Relaxed structures: Fm-3m Pt(100) on P4/nmm Bi2OS2(001)

2 cells of Pt(100) on 1 of Bi2OS2(001), with [010] along [100]; the film is strained by +0.4% and +0.4% in the plane and −0.5% along its normal. The learned potential PET-MAD placed the film on the substrate, for up to three pairs of terminations. DFT then relaxed up to 6 Å on each side of the interface, with the rest of the substrate held and the rest of the film rigid, and the same atoms of each slab alone.

The interface (Bi8O4Pt12S8), relaxed in r2SCAN+rVV10:
32
Lattice="3.9508 0 0 0 3.9508 0 0 0 50.4" pbc="T T F"
S 0.004 1.98 6.898
Bi 1.967 0.002 7.242
S 1.976 0.002 9.727
Bi 0 1.975 11.062
O 0 0 12.317
O 1.975 1.975 12.317
Bi 1.975 0 13.571
S 0 1.975 14.923
Bi 0 1.975 17.426
S 1.975 0 17.788
S 0 1.975 20.765
Bi 1.975 0 21.127
S 1.975 0 23.63
Bi 0 1.975 24.982
O 0 0 26.237
O 1.975 1.975 26.237
Bi 1.975 0 27.492
S 0.003 1.993 29.005
Bi 3.94 3.861 31.118
S 2.038 1.99 32.009
Pt 3.056 0.982 33.819
Pt 1.014 3.02 33.803
Pt 1.042 1.008 35.806
Pt 3.031 2.998 35.805
Pt 3.027 1.016 37.743
Pt 1.05 2.989 37.744
Pt 1.052 1.014 39.667
Pt 3.028 2.99 39.667
Pt 3.028 1.014 41.615
Pt 1.053 2.989 41.615
Pt 1.053 1.014 43.515
Pt 3.028 2.99 43.515

The strained slab of Fm-3m Pt(100) alone (Pt12), relaxed in r2SCAN+rVV10:
12
Lattice="3.9508 0 0 0 3.9508 0 0 0 23.04" pbc="T T F"
Pt 3.033 1.015 6.746
Pt 1.058 2.99 6.746
Pt 1.058 1.015 8.627
Pt 3.033 2.99 8.627
Pt 3.033 1.015 10.553
Pt 1.058 2.991 10.553
Pt 1.058 1.015 12.492
Pt 3.033 2.991 12.492
Pt 3.034 1.015 14.44
Pt 1.058 2.99 14.44
Pt 1.058 1.015 16.34
Pt 3.033 2.991 16.34
